Relaxed structures from a DFT study of C on Al's site in Al7BN8 (Cm)

They can include metastable forms and reference structures, such as a clean host or a free molecule. Learned potentials proposed many of the starting structures, and made any amorphous part.

A periodic cell (Al104B15CN120, charge -1), relaxed in r2SCAN:
240
Lattice="9.7746 -9.1373 5.2844 -9.7746 -9.1373 -5.2844 4.8652 -9.1373 -10.5552" pbc="T T T"
Al -4.614 -16.76 -13.209
Al 0.058 -22.853 -13.135
Al 0.062 -19.787 -13.129
N -1.835 -19.689 -13.067
Al -0.012 -16.792 -13.114
Al 0.048 -13.715 -13.135
N -1.833 -16.931 -12.829
N 0.83 -21.329 -12.298
N 0.662 -18.292 -12.256
N -4.21 -15.228 -12.285
N 0.804 -15.241 -12.29
B -2.395 -18.208 -12.226
Al -2.365 -15.271 -12.236
N 2.982 -21.328 -10.674
N 2.968 -15.23 -10.68
N -1.923 -12.178 -10.67
N -1.909 -18.31 -10.574
Al -4.878 -15.237 -10.573
Al -0.022 -12.19 -10.559
N 3.107 -24.384 -10.525
Al 0.135 -21.317 -10.538
Al -0.02 -18.282 -10.544
N 3.139 -18.275 -10.529
N -1.762 -15.208 -10.486
Al 0.109 -15.236 -10.533
N 3.125 -12.178 -10.547
N 5.723 -25.918 -9.794
Al 2.486 -13.673 -9.654
Al 2.483 -10.689 -9.655
Al 2.488 -22.876 -9.641
N 5.477 -22.841 -9.641
N 0.629 -19.78 -9.63
Al 2.501 -19.766 -9.645
N 5.491 -19.829 -9.633
N 0.61 -16.779 -9.632
Al 2.487 -16.785 -9.645
N -4.271 -16.724 -9.636
Al -2.386 -16.723 -9.628
N 5.488 -16.72 -9.632
N -4.287 -13.728 -9.638
Al -2.405 -13.73 -9.628
N 0.607 -13.681 -9.642
N 5.49 -13.72 -9.638
N 0.599 -10.685 -9.647
N 5.473 -10.611 -9.633
Al 4.964 -22.864 -7.852
Al 0.077 -19.816 -7.861
Al 4.953 -19.787 -7.856
Al 9.823 -19.823 -7.859
Al 4.949 -16.761 -7.856
Al 0.069 -16.737 -7.858
Al 9.829 -16.741 -7.86
Al -4.815 -13.688 -7.856
Al 0.071 -13.709 -7.862
Al 4.953 -13.69 -7.857
Al 0.071 -10.636 -7.862
N 3.138 -7.502 -7.857
N 3.047 -22.964 -7.8
N 7.91 -22.734 -7.781
N 7.91 -19.931 -7.793
N 3.038 -19.674 -7.795
N 3.032 -16.878 -7.798
N -1.846 -16.617 -7.78
N 7.915 -16.629 -7.799
N -1.848 -13.818 -7.788
N 7.919 -13.831 -7.789
N 3.037 -13.582 -7.823
N -6.739 -10.806 -7.796
N 3.035 -10.767 -7.831
Al -4.817 -10.658 -7.85
Al 4.95 -10.666 -7.846
N -1.857 -10.521 -7.797
N 0.663 -21.331 -6.995
Al 2.503 -21.32 -6.979
N 5.698 -21.323 -7.011
B 7.329 -21.333 -6.989
N 10.408 -21.332 -6.993
N 0.818 -18.278 -7.017
B 2.448 -18.271 -6.995
N 5.533 -18.275 -6.989
Al 7.373 -18.276 -6.983
N 10.566 -18.283 -7.013
N -4.061 -15.219 -7.014
B -2.43 -15.223 -6.992
N 0.656 -15.224 -6.998
Al 2.499 -15.22 -6.989
N 5.703 -15.232 -7.017
B 7.335 -15.23 -6.997
N 10.427 -15.233 -6.995
B -7.32 -12.171 -7.007
N -4.229 -12.172 -6.993
Al -2.386 -12.173 -6.975
N 0.808 -12.17 -7.029
N 5.543 -12.18 -6.996
Al 7.384 -12.175 -6.97
B 2.46 -12.149 -7.014
N 5.719 -9.152 -6.999
N -4.091 -9.116 -6.995
B -2.444 -9.123 -6.982
N 0.678 -9.123 -7.003
Al 2.537 -9.117 -7
N 2.977 -12.14 -5.504
N 2.967 -18.266 -5.394
N 12.74 -18.266 -5.404
N -1.907 -15.222 -5.394
N 7.876 -15.245 -5.404
N -6.803 -12.107 -5.393
N -1.891 -9.129 -5.404
N 2.998 -6.088 -5.415
N 3.134 -21.318 -5.251
Al 5.011 -21.317 -5.252
Al 0.121 -18.283 -5.265
Al 4.866 -18.266 -5.274
N 8.001 -18.273 -5.252
Al 9.875 -18.279 -5.256
Al -0.005 -15.22 -5.282
N 3.131 -15.212 -5.26
Al 5.012 -15.218 -5.256
Al 9.766 -15.234 -5.279
Al -4.902 -12.157 -5.278
Al 0.13 -12.173 -5.261
Al 4.875 -12.193 -5.273
Al 0.015 -9.136 -5.28
N 3.142 -9.127 -5.259
Al 5.022 -9.137 -5.253
Al 0.132 -6.097 -5.267
N -1.754 -12.168 -5.248
N 8.038 -12.183 -5.247
Al -4.82 -9.068 -5.235
N -6.759 -8.93 -5.232
N 0.611 -19.835 -4.371
Al 2.49 -19.827 -4.369
Al 7.368 -19.761 -4.357
Al -2.405 -16.784 -4.386
Al 7.364 -16.78 -4.361
N 0.593 -16.73 -4.367
Al 2.475 -16.695 -4.366
N 10.368 -16.735 -4.353
Al 12.241 -16.732 -4.353
N -4.267 -13.66 -4.359
Al -2.376 -13.664 -4.355
N 0.626 -13.728 -4.377
Al 2.519 -13.654 -4.427
N 5.562 -13.688 -4.398
Al 7.409 -13.684 -4.377
N 10.386 -13.737 -4.356
Al -2.407 -10.671 -4.374
N -4.308 -10.641 -4.375
N 0.632 -10.633 -4.359
Al 2.519 -10.63 -4.363
Al -2.387 -7.583 -4.358
N 0.624 -7.635 -4.358
Al 2.508 -7.638 -4.369
N 0.623 -4.553 -4.36
Al 2.505 -4.541 -4.366
N 5.484 -19.763 -4.349
N 5.48 -16.773 -4.349
N 5.483 -10.695 -4.344
Al 7.372 -10.715 -4.329
Al -7.293 -10.511 -4.31
N -4.256 -7.585 -4.327
N 3.203 -13.345 -2.8
Al 0.007 -16.817 -2.61
Al 9.829 -16.761 -2.573
Al 4.93 -16.723 -2.573
Al 0.164 -13.724 -2.581
Al 9.848 -13.706 -2.576
Al 4.969 -13.638 -2.629
Al 0.08 -10.674 -2.584
Al 4.942 -10.649 -2.568
Al 0.079 -7.599 -2.579
Al 4.962 -7.615 -2.577
Al 0.067 -4.59 -2.584
N -1.883 -16.898 -2.538
N 7.907 -16.866 -2.514
N 3.018 -16.725 -2.531
N -1.798 -13.6 -2.518
N 7.935 -13.591 -2.519
N -1.839 -10.789 -2.53
N 7.942 -10.794 -2.495
N 3.03 -10.414 -2.49
N 3.047 -7.695 -2.522
N -1.834 -7.49 -2.519
N -1.851 -4.698 -2.533
N 3.043 -4.432 -2.513
N 0.618 -18.328 -1.762
Al 2.452 -18.331 -1.724
N 0.779 -15.332 -1.724
Al -2.373 -15.233 -1.713
N 5.49 -15.194 -1.715
Al 7.35 -15.216 -1.7
N 10.621 -15.241 -1.742
B 12.267 -15.22 -1.727
B -2.406 -12.191 -1.722
N 0.674 -12.182 -1.713
N 5.757 -12.159 -1.72
B 7.349 -12.166 -1.699
Al 2.522 -12.095 -1.735
Al -2.374 -9.139 -1.701
N 0.819 -9.126 -1.739
B 2.465 -9.119 -1.737
N 5.551 -9.129 -1.714
Al 7.389 -9.139 -1.701
B -2.44 -6.104 -1.724
N 0.664 -6.087 -1.713
Al 2.504 -6.073 -1.698
Al -2.393 -3.058 -1.712
N 0.818 -3.054 -1.744
B 2.203 -15.946 -1.375
N 7.877 -12.192 -0.1
N 2.982 -9.133 -0.105
C 2.205 -16.764 0.034
N 2.943 -15.42 -0.017
Al 4.859 -15.275 0.024
Al 0.091 -15.227 0.012
N 8.023 -15.231 0.018
Al 0.015 -12.187 -0.005
N 3.126 -12.237 0.023
Al 5.006 -12.207 0.01
Al 9.77 -12.198 0.002
Al 0.15 -9.135 0.02
Al 4.877 -9.138 -0.003
N 8.017 -9.146 0.03
Al 0.002 -6.086 0.002
N 3.14 -6.063 0.03
Al 5.018 -6.074 0.024
Al 0.142 -3.035 0.021
N 5.478 -13.754 0.917
Al 2.486 -13.742 0.935
Al 7.369 -13.749 0.912
Al 2.509 -10.717 0.912
N 5.485 -10.648 0.913
Al 7.366 -10.64 0.907
Al 2.505 -7.571 0.913
N 5.493 -7.635 0.914
Al 2.505 -4.563 0.921
Al 9.813 -10.69 2.676
N 7.904 -10.55 2.748
B 7.326 -9.142 3.547
Al 9.768 -9.154 5.242

A periodic cell (Al104B15CN120, atomic moments summing to 0.6 μB), relaxed in r2SCAN:
240
Lattice="9.7746 -9.1373 5.2844 -9.7746 -9.1373 -5.2844 4.8652 -9.1373 -10.5552" pbc="T T T"
Al -4.875 -18.296 -15.809
N -1.974 -17.004 -13.262
Al 0.08 -22.867 -13.127
Al 0.046 -19.799 -13.127
Al -4.793 -16.779 -13.109
N -1.876 -19.721 -13.047
Al -2.411 -15.24 -12.351
N 0.814 -21.322 -12.293
B -2.481 -18.385 -12.271
N 0.615 -18.26 -12.294
N -4.237 -15.244 -12.285
N 0.781 -15.242 -12.317
N 2.982 -21.332 -10.68
N -1.917 -18.291 -10.705
N 2.955 -15.235 -10.688
N -1.916 -12.188 -10.687
Al -0.015 -18.284 -10.565
N -1.767 -15.268 -10.611
Al -4.894 -15.233 -10.562
Al 0.114 -15.242 -10.559
Al -0.017 -12.185 -10.564
N 3.263 -24.419 -10.506
Al 0.142 -21.338 -10.528
N 3.114 -18.278 -10.547
N 3.113 -12.192 -10.538
Al -2.404 -16.735 -9.67
Al -2.392 -13.76 -9.682
Al 2.47 -13.683 -9.652
N 5.785 -26.01 -9.553
Al 2.553 -22.907 -9.645
N 5.512 -22.805 -9.622
N 0.612 -19.777 -9.643
Al 2.496 -19.775 -9.647
N 5.483 -19.815 -9.636
N 0.595 -16.785 -9.645
Al 2.478 -16.791 -9.65
N -4.281 -16.734 -9.646
N 5.485 -16.726 -9.635
N -4.274 -13.738 -9.646
N 0.587 -13.693 -9.65
N 5.486 -13.741 -9.631
N 0.604 -10.689 -9.639
Al 2.486 -10.699 -9.644
N 5.468 -10.666 -9.612
Al 4.967 -22.854 -7.857
Al 0.077 -19.812 -7.859
Al 4.954 -19.786 -7.857
Al 9.837 -19.806 -7.857
Al 4.95 -16.77 -7.855
Al 0.065 -16.744 -7.864
Al -4.811 -13.688 -7.863
Al 0.061 -13.723 -7.866
Al 4.941 -13.714 -7.853
Al 0.061 -10.647 -7.86
N 3.051 -22.967 -7.784
N 7.916 -22.717 -7.824
N 7.917 -19.916 -7.798
N 3.038 -19.674 -7.799
N 3.032 -16.882 -7.807
Al 9.856 -16.739 -7.844
N -1.853 -16.627 -7.821
N 7.931 -16.627 -7.793
N 7.93 -13.85 -7.788
N -1.856 -13.838 -7.824
N 3.023 -13.589 -7.809
N 3.018 -10.797 -7.801
Al -4.822 -10.653 -7.839
Al 4.921 -10.709 -7.839
N -1.859 -10.531 -7.798
N 3.07 -7.508 -7.806
N -6.738 -10.724 -7.721
N 0.667 -21.32 -6.988
Al 2.507 -21.314 -6.966
N 5.702 -21.319 -7.007
B 7.332 -21.316 -7.002
N 10.418 -21.321 -6.994
N 0.821 -18.276 -7.018
B 2.451 -18.278 -6.996
N 5.542 -18.277 -6.988
Al 7.384 -18.273 -6.975
N 10.601 -18.277 -7.001
N -4.067 -15.225 -7.021
B -2.438 -15.229 -7.01
N 0.651 -15.233 -7.001
Al 2.492 -15.238 -6.987
N 5.707 -15.24 -7.011
B 7.342 -15.241 -6.99
N 10.464 -15.233 -6.97
B -7.323 -12.159 -6.973
N -4.234 -12.178 -6.993
Al -2.393 -12.186 -6.993
N 0.803 -12.186 -7.022
B 2.438 -12.183 -7.002
N 5.535 -12.21 -6.984
Al 7.375 -12.229 -6.953
N 5.684 -9.193 -6.99
N -4.097 -9.123 -6.986
B -2.444 -9.128 -6.979
N 0.657 -9.137 -6.995
Al 2.497 -9.146 -6.983
N 2.979 -18.268 -5.398
N 12.776 -18.276 -5.374
N -1.907 -15.226 -5.409
N 7.877 -15.236 -5.391
N -6.795 -12.159 -5.381
N 2.97 -12.173 -5.423
N -1.912 -9.129 -5.398
N 2.984 -6.087 -5.395
Al 0.137 -18.272 -5.256
Al 4.878 -18.272 -5.272
Al -0.007 -15.229 -5.282
N 3.133 -15.225 -5.265
Al 5.012 -15.23 -5.253
Al 9.775 -15.234 -5.266
Al -4.894 -12.176 -5.276
N -1.77 -12.174 -5.26
Al 0.11 -12.177 -5.262
Al 4.871 -12.195 -5.27
Al -0.011 -9.131 -5.278
N 3.126 -9.136 -5.256
Al 0.132 -6.085 -5.258
N 3.136 -21.301 -5.228
Al 5.014 -21.316 -5.246
N 8.021 -18.277 -5.247
Al 9.897 -18.276 -5.249
N 8.035 -12.2 -5.239
Al 4.996 -9.155 -5.237
Al -4.808 -9.08 -5.219
N -6.771 -8.985 -5.03
Al 7.373 -19.767 -4.359
Al -2.383 -16.782 -4.369
N 5.503 -16.778 -4.357
Al 7.379 -16.786 -4.358
N 0.618 -16.724 -4.36
Al 2.502 -16.712 -4.356
Al 12.276 -16.729 -4.354
N -4.269 -13.672 -4.356
Al -2.386 -13.673 -4.366
N 0.598 -13.724 -4.373
Al 2.483 -13.72 -4.397
N 5.511 -13.684 -4.363
Al 7.384 -13.685 -4.353
N 10.429 -13.749 -4.352
N -4.313 -10.657 -4.363
Al -2.413 -10.679 -4.375
N 5.498 -10.698 -4.35
Al 7.382 -10.708 -4.359
N 0.603 -10.631 -4.362
Al 2.484 -10.627 -4.368
Al -2.401 -7.563 -4.382
N 0.614 -7.635 -4.36
Al 2.494 -7.643 -4.365
N -4.278 -7.547 -4.383
N 0.621 -4.539 -4.354
Al 2.499 -4.527 -4.355
N 0.623 -19.815 -4.342
Al 2.504 -19.802 -4.328
N 5.49 -19.768 -4.34
N 10.398 -16.731 -4.346
Al -7.307 -10.648 -4.311
C -7.424 -8.069 -4.063
Al 9.842 -16.763 -2.57
Al 0.087 -16.748 -2.58
Al 4.959 -16.726 -2.579
N 3.048 -13.752 -2.602
Al 0.082 -13.685 -2.583
Al 4.953 -13.703 -2.588
Al 9.866 -13.697 -2.576
Al 0.067 -10.665 -2.583
Al 4.957 -10.646 -2.572
Al -4.841 -7.63 -2.643
Al 0.071 -7.597 -2.584
Al 4.958 -7.621 -2.578
Al -4.811 -4.553 -2.602
Al 0.071 -4.576 -2.58
N -1.829 -16.882 -2.525
N 7.923 -16.876 -2.512
N 3.06 -16.618 -2.524
N -1.837 -13.581 -2.519
N 7.947 -13.581 -2.518
N -1.858 -10.781 -2.53
N 7.935 -10.781 -2.52
N 3.04 -10.505 -2.53
N 3.041 -7.721 -2.524
N -1.85 -7.487 -2.534
N -1.849 -4.697 -2.531
N 3.044 -4.421 -2.508
N 0.836 -15.213 -1.768
N 0.662 -18.252 -1.686
Al -2.32 -15.239 -1.674
N 5.55 -15.214 -1.729
Al 7.382 -15.219 -1.699
N 10.612 -15.234 -1.73
B 12.241 -15.218 -1.707
B 2.485 -15.136 -1.709
B -2.419 -12.188 -1.722
N 0.666 -12.171 -1.721
Al 2.511 -12.158 -1.717
N 5.722 -12.175 -1.738
B 7.349 -12.178 -1.716
Al -2.397 -9.13 -1.716
N 0.821 -9.128 -1.741
B 2.457 -9.124 -1.724
N 5.548 -9.131 -1.714
Al 7.39 -9.135 -1.703
B -2.435 -6.103 -1.738
N 0.661 -6.086 -1.716
Al 2.504 -6.078 -1.7
Al -2.382 -3.047 -1.713
N 0.824 -3.039 -1.725
Al 2.491 -18.17 -1.613
N 2.983 -15.024 -0.282
N 7.878 -12.177 -0.117
N 2.986 -9.112 -0.123
Al 0.363 -15.264 0.039
Al 4.804 -15.206 -0.03
N 8.035 -15.219 0.021
Al 0.018 -12.188 -0.002
Al 5.02 -12.168 0.018
Al 9.777 -12.177 0.014
N 3.151 -12.117 0.008
Al 0.13 -9.135 0.016
Al 4.887 -9.129 0.004
N 8.033 -9.133 0.022
Al -0.005 -6.096 -0.001
N 3.145 -6.079 0.026
Al 5.024 -6.086 0.026
Al 0.121 -3.063 0.025
N 5.496 -13.723 0.911
Al 7.371 -13.736 0.904
Al 2.534 -13.643 0.864
Al 2.5 -10.665 0.909
N 5.516 -10.621 0.925
Al 7.394 -10.623 0.917
Al 2.506 -7.573 0.915
N 5.511 -7.632 0.927
Al 2.503 -4.601 0.927
Al 9.862 -10.633 2.72
N 7.945 -10.531 2.767
B 7.369 -9.135 3.559

A periodic cell (Al41B6CN48, charge +1), relaxed in r2SCAN:
96
Lattice="9.7657 0 0.0055 4.8829 -9.1373 0.0027 -0.0177 0 -10.5579" pbc="T T T"
Al 10.038 -9.101 -10.511
Al 9.883 -6.149 -10.508
Al 9.892 -3.073 -10.534
N 8.017 -8.798 -10.341
N 7.956 -6.355 -10.333
N 10.618 -7.603 -9.653
Al 12.546 -7.595 -9.653
Al 2.495 -4.582 -9.651
N 5.525 -4.586 -9.667
Al 7.343 -1.633 -9.674
N 5.073 -7.687 -9.646
C 7.922 -7.526 -9.617
Al 7.398 -4.63 -9.6
N 10.381 -4.604 -9.627
N 5.439 -1.571 -9.639
N 10.369 -1.513 -9.639
Al 2.471 -1.376 -9.579
N 8.061 -7.505 -8.261
Al 4.964 -7.665 -7.859
Al 9.976 -7.617 -7.938
Al 4.962 -4.634 -7.887
Al 9.831 -4.581 -7.855
Al 9.79 -1.595 -7.879
N 3.052 -4.735 -7.806
N 7.915 -4.403 -7.784
N 7.889 -1.666 -7.826
Al 4.942 -1.545 -7.848
N 12.801 -7.51 -7.708
N 2.998 -1.451 -7.729
Al 7.406 -6.099 -7.12
N 5.573 -6.15 -7.024
B 12.229 -6.151 -6.984
N 10.597 -6.104 -7.019
Al 2.482 -3.148 -6.962
N 5.682 -3.081 -7.028
B 7.326 -3.078 -7.018
N 10.413 -3.077 -6.988
N 0.833 -0.106 -6.982
N 5.505 -0.014 -7.014
Al 7.357 -0.028 -6.986
B 2.308 -0.43 -6.795
N 8.008 -6.174 -5.367
N 12.735 -6.123 -5.38
N 7.849 -3.074 -5.418
N 2.945 -0.104 -5.426
Al 4.866 -6.136 -5.313
Al 9.886 -6.136 -5.288
Al 4.988 -3.087 -5.27
Al 9.747 -3.079 -5.275
N 7.976 -0.055 -5.251
Al 4.868 -0.049 -5.298
N 3.108 -3.08 -5.231
Al 0.068 -0.059 -5.236
Al 7.332 -7.645 -4.474
Al 7.361 -4.651 -4.478
N 10.347 -7.682 -4.377
Al 12.236 -7.685 -4.373
N 5.467 -7.64 -4.384
Al 2.468 -4.578 -4.362
N 5.486 -4.639 -4.39
N 10.346 -4.591 -4.365
N 5.458 -1.539 -4.359
Al 7.342 -1.545 -4.368
Al 2.471 -1.619 -4.289
N 10.363 -1.59 -4.334
Al 4.911 -7.673 -2.603
Al 9.827 -7.615 -2.605
N 7.883 -7.473 -2.616
N 7.883 -4.779 -2.593
Al 4.923 -4.565 -2.615
Al 9.828 -4.613 -2.588
Al 4.933 -1.551 -2.57
Al 9.82 -1.538 -2.562
N 12.774 -7.769 -2.528
N 3.018 -4.433 -2.53
N 7.899 -1.459 -2.537
N 3.019 -1.593 -2.438
B 7.227 -6.132 -2.143
N 5.728 -6.123 -1.818
N 5.663 -0.015 -1.759
N 10.397 -6.116 -1.718
Al 12.25 -6.096 -1.715
N 5.524 -3.076 -1.727
Al 7.358 -3.109 -1.718
N 10.572 -3.07 -1.734
B 2.436 -3.022 -1.683
B 7.319 -0.059 -1.722
N 0.656 -0.015 -1.713
Al 7.365 -9.027 -1.626
N 7.824 -0.117 -0.189
N 2.971 -2.959 -0.095
Al 5.04 -6.133 -0.008
N 12.92 -6.014 -0.035
N 8.024 -3.156 0.002
Al 4.872 -3.078 -0.004
Al 9.714 -0.05 -0.012

A periodic cell (Al104B15CN120, charge +1), relaxed in r2SCAN:
240
Lattice="9.7746 -9.1373 5.2844 -9.7746 -9.1373 -5.2844 4.8652 -9.1373 -10.5552" pbc="T T T"
N -1.723 -16.617 -13.499
Al -4.781 -16.762 -13.158
Al 0.072 -22.85 -13.145
Al 0.076 -19.775 -13.116
Al 0.09 -13.67 -13.128
N -1.873 -19.688 -12.998
Al -2.355 -15.19 -12.362
N 0.813 -21.311 -12.294
N 0.645 -18.242 -12.285
N -4.187 -15.254 -12.291
N 0.851 -15.205 -12.295
B -2.558 -18.658 -12.065
N 2.986 -21.317 -10.69
N -1.922 -18.342 -10.694
N 2.99 -15.225 -10.676
N -1.902 -12.18 -10.674
N 3.149 -24.326 -10.575
Al 0.004 -18.287 -10.566
N -1.74 -15.273 -10.615
Al -4.875 -15.233 -10.578
Al 0.139 -15.235 -10.552
Al -0.007 -12.174 -10.56
Al 0.13 -21.332 -10.532
N 3.139 -18.28 -10.54
N 3.147 -12.177 -10.534
Al 2.504 -22.872 -9.652
N 5.542 -22.845 -9.655
Al 2.502 -19.771 -9.651
N 0.608 -16.787 -9.654
Al 2.499 -16.788 -9.659
Al -2.401 -16.73 -9.678
Al -2.378 -13.758 -9.687
N -4.259 -13.739 -9.652
N 0.61 -13.684 -9.652
Al 2.495 -13.668 -9.659
Al 2.481 -10.691 -9.659
N 5.287 -25.93 -9.633
N 0.614 -19.777 -9.646
N 5.506 -19.84 -9.645
N -4.271 -16.735 -9.647
N 5.503 -16.728 -9.644
N 5.506 -13.716 -9.64
N 0.607 -10.683 -9.638
N 5.501 -10.607 -9.626
Al 4.973 -22.876 -7.874
Al 0.09 -19.817 -7.86
Al 4.971 -19.795 -7.862
Al 9.844 -19.802 -7.859
Al 4.965 -16.772 -7.867
Al 0.073 -16.748 -7.874
Al -4.796 -13.677 -7.87
Al 0.072 -13.718 -7.876
Al 4.956 -13.707 -7.867
Al 4.927 -10.701 -7.867
Al -4.805 -10.642 -7.854
Al 0.073 -10.641 -7.865
N 3.065 -22.958 -7.808
N 7.944 -22.638 -7.759
N 7.932 -19.912 -7.811
N 3.047 -19.669 -7.806
N 3.046 -16.882 -7.819
N -1.844 -16.638 -7.836
N 7.927 -16.619 -7.801
N -1.846 -13.837 -7.828
N 7.933 -13.838 -7.805
N 3.038 -13.577 -7.816
N 3.032 -10.782 -7.808
N -1.845 -10.516 -7.805
N -6.72 -10.67 -7.726
N 3.049 -7.479 -7.749
N 0.681 -21.321 -6.991
Al 2.525 -21.32 -6.971
N 5.71 -21.329 -7.021
B 7.361 -21.32 -7.004
N 10.449 -21.301 -6.984
N 0.83 -18.278 -7.029
B 2.467 -18.289 -7.022
N 5.556 -18.279 -7
Al 7.398 -18.273 -6.986
N 10.589 -18.269 -7.025
B 7.353 -15.253 -7.008
N -4.058 -15.221 -7.029
B -2.435 -15.218 -7.018
N 0.66 -15.233 -7.016
Al 2.501 -15.233 -7.02
N 5.715 -15.236 -7.025
N 10.427 -15.221 -7
Al 7.376 -12.256 -6.959
N -4.222 -12.161 -6.999
Al -2.382 -12.175 -7.005
N 0.822 -12.184 -7.029
B 2.449 -12.18 -7.019
N 5.54 -12.199 -6.993
B -7.315 -12.105 -6.96
N 5.738 -9.212 -6.966
N -4.074 -9.108 -7.017
B -2.391 -9.122 -7.011
N 0.667 -9.137 -7
Al 2.502 -9.131 -6.978
N 2.998 -18.279 -5.417
N 12.72 -18.3 -5.432
N -1.907 -15.222 -5.424
N 7.884 -15.239 -5.4
N 2.989 -12.175 -5.415
N -6.786 -12.06 -5.363
N -1.87 -9.143 -5.416
N 3 -6.085 -5.381
Al 5.033 -21.318 -5.259
Al 0.132 -18.28 -5.274
Al 4.897 -18.279 -5.285
N 8.042 -18.272 -5.259
Al 9.931 -18.258 -5.252
Al 14.618 -18.257 -5.266
Al -0.011 -15.23 -5.305
N 3.142 -15.228 -5.295
Al 5.023 -15.234 -5.274
Al 9.796 -15.238 -5.27
N -1.753 -12.174 -5.274
Al 0.122 -12.174 -5.276
Al 4.885 -12.193 -5.275
Al -4.889 -12.149 -5.284
Al 0.025 -9.141 -5.285
Al 0.175 -6.075 -5.259
N 3.152 -21.296 -5.231
N 8.022 -12.206 -5.242
Al 4.99 -9.151 -5.219
Al -4.66 -9.071 -5.239
N 3.131 -9.143 -5.244
N -6.618 -8.771 -5.054
N 0.635 -19.809 -4.351
N 5.509 -19.766 -4.35
Al 7.394 -19.76 -4.368
Al -2.389 -16.777 -4.384
N 5.508 -16.774 -4.363
Al 7.397 -16.788 -4.371
N 0.616 -16.726 -4.384
Al 2.489 -16.733 -4.45
N 10.447 -16.72 -4.354
Al 12.378 -16.707 -4.365
N -4.273 -13.656 -4.374
Al -2.393 -13.665 -4.39
N 0.612 -13.728 -4.388
Al 2.486 -13.727 -4.447
N 5.506 -13.693 -4.359
Al 7.396 -13.702 -4.356
Al -2.38 -10.682 -4.377
N -4.29 -10.648 -4.353
N 0.622 -10.641 -4.36
Al 2.498 -10.636 -4.36
N -4.093 -7.576 -4.368
Al -2.258 -7.575 -4.37
N 0.625 -7.637 -4.356
Al 2.509 -7.64 -4.357
Al 2.516 -19.801 -4.335
N 10.395 -13.732 -4.35
N 5.504 -10.703 -4.343
Al 7.379 -10.749 -4.313
Al -7.281 -10.472 -4.291
C -6.745 -7.485 -4.304
N 0.643 -4.529 -4.349
Al 2.524 -4.519 -4.349
Al 0.054 -16.775 -2.609
Al 9.882 -16.756 -2.588
Al 4.978 -16.715 -2.593
N 3.029 -16.555 -2.588
N 3.024 -13.879 -2.575
Al 0.053 -13.672 -2.614
Al 4.977 -13.727 -2.585
Al 9.869 -13.696 -2.569
Al 0.083 -10.667 -2.583
Al 4.961 -10.66 -2.566
Al -4.689 -7.576 -2.634
Al 0.116 -7.595 -2.568
Al 4.97 -7.622 -2.578
Al 0.113 -4.559 -2.571
N -1.838 -16.855 -2.548
N 7.944 -16.875 -2.521
N -1.846 -13.565 -2.548
N 7.94 -13.584 -2.514
N -1.84 -10.775 -2.533
N 7.944 -10.796 -2.505
N 3.051 -10.567 -2.517
N 3.055 -7.732 -2.514
N -1.794 -7.484 -2.509
N -1.804 -4.685 -2.515
N 3.065 -4.398 -2.498
B 2.361 -15.223 -2.153
N 0.869 -15.222 -1.819
N 0.679 -18.244 -1.702
B 12.246 -15.258 -1.711
Al -2.375 -15.216 -1.72
N 5.55 -15.222 -1.694
Al 7.412 -15.229 -1.694
N 10.62 -15.227 -1.73
B -2.414 -12.176 -1.725
N 0.664 -12.19 -1.729
Al 2.497 -12.211 -1.706
N 5.714 -12.197 -1.736
B 7.367 -12.198 -1.707
Al -2.36 -9.126 -1.709
N 0.846 -9.141 -1.737
B 2.464 -9.14 -1.701
N 5.556 -9.14 -1.722
Al 7.396 -9.138 -1.708
B -2.382 -6.07 -1.714
N 0.692 -6.075 -1.714
Al 2.529 -6.066 -1.702
Al -2.351 -3.034 -1.707
N 0.852 -3.013 -1.725
Al 2.501 -18.12 -1.619
N 7.893 -12.179 -0.121
N 2.996 -9.15 -0.127
Al 0.182 -15.264 0.01
N 8.078 -15.206 0.017
N 3.16 -12.262 0.011
Al 0.025 -12.206 -0.002
Al 5.041 -12.193 0.023
Al 9.799 -12.174 0.01
Al 0.154 -9.146 0.021
Al 4.896 -9.137 -0.004
N 8.032 -9.132 0.016
Al 0.027 -6.084 0
N 3.152 -6.062 0.027
Al 5.026 -6.077 0.016
Al 0.16 -3.023 0.028
Al 4.991 -15.24 0.055
N 3.102 -15.448 0.281
N 5.548 -13.718 0.937
Al 7.432 -13.729 0.924
Al 2.524 -10.727 0.902
N 5.513 -10.636 0.913
Al 7.398 -10.625 0.909
Al 2.518 -7.573 0.905
N 5.505 -7.632 0.909
Al 2.519 -4.559 0.912
Al 2.544 -13.727 0.985
Al 9.873 -10.624 2.71
N 7.952 -10.531 2.748
Al 4.98 -7.596 2.693
B 7.339 -9.154 3.572
